Relaxed surfaces of TmTaB4 (Pbam)

Miller indices refer to the conventional cell with roughly a = 6.0 Å, b = 11.7 Å, c = 3.5 Å. A slab's termination, or an adsorbate's site, needn't be the most stable one. Unless it was free, the lattice is the bulk crystal's, which may come from another functional.

A (211) slab (80 B, 20 Ta and 20 Tm atoms), relaxed in r2SCAN:
120
Lattice="9.3644 0 0 2.6817 12.0547 0 0 0 25.582" pbc="T T F"
B 3.816 5.92 7.849
Ta 6.008 6.532 7.847
B 0.071 0.04 7.918
Ta 2.402 0.408 7.9
B 8.022 7.686 7.912
B 4.382 1.542 7.997
B 8.282 6.054 7.967
Tm 10.85 7.178 8.037
B 7.3 11.931 7.957
Tm 7.155 1.179 8.075
B 3.388 9.105 8.183
B 9.194 3.174 8.298
Tm 2.523 3.474 8.496
B 4.161 7.673 8.522
Tm 6.217 9.576 8.535
Ta 10.782 10.273 8.519
B 0.559 1.659 8.632
Ta 7.155 4.174 8.643
B 3.746 10.721 8.633
B 4.877 4.71 8.684
B 9.368 4.849 8.722
B 8.869 8.966 8.685
B 8.512 10.956 8.715
B 5.234 2.844 8.798
B 1.86 1.239 10.019
B 10.531 5.39 10.023
B 5.825 5.614 10.034
B 5.464 7.373 9.971
B 4.801 11.443 10.001
Ta 3.467 6.051 10.054
B 9.552 11.619 10.084
Ta 9.228 0.011 10.188
B 10.132 8.664 10.172
B 6.527 2.684 10.337
Tm 4.489 0.752 10.405
Tm 8.176 6.759 10.366
B 10.847 7.146 10.732
Tm 9.195 3.034 10.836
Tm 3.515 9.105 10.791
Ta 8.16 9.834 10.811
B 7.262 1.171 10.867
Ta 4.555 3.784 10.892
B 10.514 10.272 10.889
B 2.193 4.234 10.981
B 6.832 4.446 10.971
B 6.175 8.577 11.034
B 5.862 10.473 11.04
B 2.573 2.453 11.102
B 2.746 6.936 12.179
B 8.529 0.814 12.302
B 7.854 4.925 12.347
B 3.132 5.159 12.27
B 11.496 10.969 12.27
Ta 10.135 5.592 12.377
B 6.867 11.16 12.38
Ta 9.232 11.602 12.447
B 7.434 8.228 12.452
Tm 1.828 0.303 12.6
B 3.849 2.251 12.56
Tm 5.5 6.332 12.555
Tm 6.503 2.608 13.027
B 8.154 6.689 13.022
Tm 10.175 8.637 12.982
B 4.569 0.711 13.13
Ta 5.453 9.393 13.135
Ta 1.868 3.348 13.205
B 4.149 4.014 13.235
B 7.818 9.834 13.202
B 8.871 3.78 13.312
B 3.474 8.126 13.28
B 3.189 10.025 13.312
B 9.257 2.003 13.403
B 5.828 0.362 14.548
B 9.43 6.487 14.48
B 8.823 10.521 14.542
B 5.172 4.493 14.611
B 9.81 4.706 14.601
Ta 7.448 5.155 14.69
Tm 2.808 5.905 14.746
B 4.741 7.768 14.715
B 4.171 10.722 14.693
B 1.156 1.794 14.85
Ta 6.524 11.16 14.771
Tm 11.17 11.889 14.791
Tm 3.827 2.181 15.216
B 5.476 6.256 15.245
Tm 7.514 8.187 15.177
B 1.871 0.275 15.41
Ta 2.775 8.929 15.394
Ta 8.536 2.889 15.528
B 6.178 3.325 15.548
B 5.132 9.375 15.498
B 6.539 1.566 15.611
B 1.472 3.549 15.559
B 10.143 7.701 15.563
B 9.884 9.552 15.581
B 6.769 6.095 16.784
B 2.635 4.09 16.86
B 7.126 4.229 16.898
Ta 4.848 4.765 16.939
B 2.08 7.28 16.95
B 6.173 10.039 16.867
B 10.939 10.273 16.949
B 5.816 12.029 16.897
Tm 8.468 11.418 17.047
B 7.842 1.266 17.06
Tm 9.481 5.466 17.086
Ta 3.903 10.721 17.063
B 2.809 5.766 17.284
B 11.297 11.89 17.399
Tm 1.153 1.762 17.545
Tm 4.848 7.761 17.507
B 3.721 2.886 17.615
B 7.621 7.397 17.585
B 7.385 9.063 17.625
B 3.981 1.253 17.67
Ta 5.995 2.407 17.735
B 8.187 3.019 17.733
Ta 9.601 8.532 17.682
B 2.567 8.9 17.664

A (041) slab (80 B, 20 Ta and 20 Tm atoms), relaxed in r2SCAN:
120
Lattice="6.121 0 0 0 18.4621 0 0 0 25.5044" pbc="T T F"
Ta 5.332 1.579 7.842
Ta 3.85 10.81 7.842
B 0.059 3.701 7.93
B 4.481 3.684 7.912
B 3.813 8.453 7.865
B 3.001 12.932 7.93
B 4.7 12.915 7.912
B 5.368 17.684 7.865
Tm 5.361 6.397 8.012
Tm 3.82 15.628 8.012
B 0.792 8.645 8.196
B 2.269 17.876 8.196
Tm 2.279 2.253 8.508
Ta 2.247 6.861 8.501
B 5.345 9.178 8.539
Tm 0.781 11.484 8.508
Ta 0.813 16.092 8.501
B 3.837 18.409 8.539
B 0.724 0.009 8.629
B 2.336 9.24 8.629
B 3.307 4.712 8.681
B 1.22 4.761 8.673
B 5.874 13.943 8.681
B 1.841 13.992 8.673
B 4.354 1.155 9.929
B 4.827 10.386 9.929
B 0.128 1.161 9.991
B 3.793 5.844 10.033
B 2.932 10.392 9.991
B 5.389 15.075 10.033
Ta 3.887 8.244 10.135
Ta 5.294 17.475 10.135
B 0.807 5.978 10.192
B 2.253 15.209 10.192
Tm 5.368 3.699 10.345
Tm 3.814 12.93 10.345
Ta 2.251 4.207 10.786
B 5.334 6.463 10.762
Tm 0.791 8.736 10.775
Ta 0.809 13.438 10.786
B 3.847 15.694 10.762
Tm 2.27 17.967 10.775
B 2.343 6.599 10.871
B 0.718 15.83 10.871
B 3.225 2.028 10.989
B 1.26 2.064 11.033
B 1.801 11.295 11.033
B 5.957 11.26 10.989
B 4.884 7.65 12.191
B 2.913 7.689 12.242
B 0.147 16.92 12.242
B 4.298 16.881 12.191
B 3.772 3.127 12.328
B 5.41 12.358 12.328
Ta 3.876 5.529 12.393
Ta 5.305 14.76 12.393
Tm 5.339 1.005 12.544
B 0.809 3.26 12.462
Tm 3.843 10.236 12.544
B 2.251 12.491 12.462
B 5.312 3.74 13.043
Tm 0.782 5.994 12.961
B 3.87 12.971 13.043
Tm 2.278 15.225 12.961
Ta 2.245 1.47 13.111
Ta 0.816 10.701 13.111
B 2.349 3.873 13.176
B 0.711 13.104 13.176
B 5.974 8.541 13.263
B 1.823 8.581 13.313
B 1.237 17.812 13.313
B 3.208 17.772 13.263
B 4.861 4.936 14.472
B 2.896 4.971 14.516
B 0.164 14.202 14.516
B 4.32 14.167 14.472
B 3.778 0.401 14.634
B 5.404 9.632 14.634
B 0.787 0.537 14.743
Ta 3.87 2.793 14.718
Tm 3.851 7.495 14.729
B 2.274 9.768 14.743
Ta 5.312 12.024 14.718
Tm 5.33 16.726 14.729
Tm 0.754 3.301 15.159
Tm 2.307 12.532 15.159
B 5.314 1.022 15.313
B 3.868 10.253 15.313
Ta 0.827 7.987 15.369
Ta 2.234 17.218 15.369
B 2.328 1.156 15.471
B 5.993 5.839 15.513
B 0.732 10.387 15.471
B 3.189 15.07 15.513
B 1.767 5.845 15.575
B 1.294 15.076 15.575
B 4.901 2.238 16.832
B 2.814 2.287 16.823
B 0.247 11.518 16.823
B 4.28 11.469 16.832
B 5.397 6.99 16.875
B 3.785 16.221 16.875
Ta 3.874 0.139 17.003
Tm 3.842 4.747 16.997
B 2.284 7.052 16.965
Ta 5.308 9.37 17.003
Tm 5.34 13.978 16.997
B 0.776 16.283 16.965
B 3.852 7.586 17.308
B 5.329 16.817 17.308
Tm 0.76 0.602 17.492
Tm 2.301 9.833 17.492
B 1.64 3.316 17.592
B 6.062 3.298 17.574
B 0.753 7.778 17.639
B 1.421 12.547 17.592
B 3.12 12.529 17.574
B 2.308 17.009 17.639
Ta 0.789 5.421 17.663
Ta 2.271 14.652 17.663

A (110) slab (32 B, 8 Ta and 8 Tm atoms), relaxed in r2SCAN:
48
Lattice="3.5435 0 0 0 13.3198 0 0 0 26.0063" pbc="T T F"
B 1.772 5.437 7.832
Tm 0 7.521 7.818
B 1.772 3.745 8.137
B 1.772 9.365 8.536
Ta 0 4.743 8.971
Tm 0 1.585 9.143
B 1.772 11.07 9.318
B 1.772 12.967 9.258
B 1.772 6.356 9.45
B 1.772 8.062 9.792
B 1.772 3.365 9.908
Ta 0 9.627 9.905
Ta 0 12.2 10.422
B 1.772 5.062 10.697
B 1.772 0.369 10.919
B 1.772 2.103 11.218
B 1.772 10.701 11.188
Ta 0 3.686 11.474
Tm 0 6.869 11.485
B 1.772 8.923 11.483
B 1.772 12.246 12.126
B 1.772 4.924 12.476
Tm 0 0.889 12.901
B 1.772 3.062 12.915
B 1.772 8.19 13.091
Tm 0 10.363 13.106
B 1.772 6.327 13.53
B 1.772 12.325 13.88
B 1.772 2.328 14.523
Tm 0 4.382 14.521
Ta 0 7.565 14.533
B 1.772 0.55 14.818
B 1.772 9.149 14.788
B 1.772 10.882 15.087
B 1.772 6.189 15.31
Ta 0 12.371 15.585
Ta 0 1.625 16.101
B 1.772 7.886 16.098
B 1.772 3.19 16.214
B 1.772 4.896 16.556
B 1.772 0.181 16.689
B 1.772 11.605 16.748
Tm 0 9.667 16.863
Ta 0 6.508 17.036
B 1.772 1.886 17.47
B 1.772 7.507 17.869
Tm 0 3.73 18.188
B 1.772 5.815 18.174

A (010) slab (16 B, 4 Ta and 4 Tm atoms), relaxed in r2SCAN:
24
Lattice="3.5435 0 0 0 6.121 0 0 0 25.826" pbc="T T F"
B 1.772 0.02 7.758
B 1.772 1.741 7.832
Tm 0 3.781 8.256
Ta 0 0.813 8.799
B 1.772 5.387 9.377
B 1.772 2.258 9.632
B 1.772 3.852 10.317
B 1.772 0.716 10.565
Ta 0 5.306 10.973
Tm 0 2.279 11.724
B 1.772 4.317 12.186
B 1.772 0.135 12.27
B 1.772 1.257 13.64
B 1.772 3.195 13.556
Tm 0 5.339 14.102
Ta 0 2.246 14.853
B 1.772 3.777 15.26
B 1.772 0.791 15.509
B 1.772 5.318 16.194
B 1.772 2.327 16.449
Ta 0 3.873 17.027
Tm 0 0.72 17.57
B 1.772 4.802 17.994
B 1.772 3.081 18.068
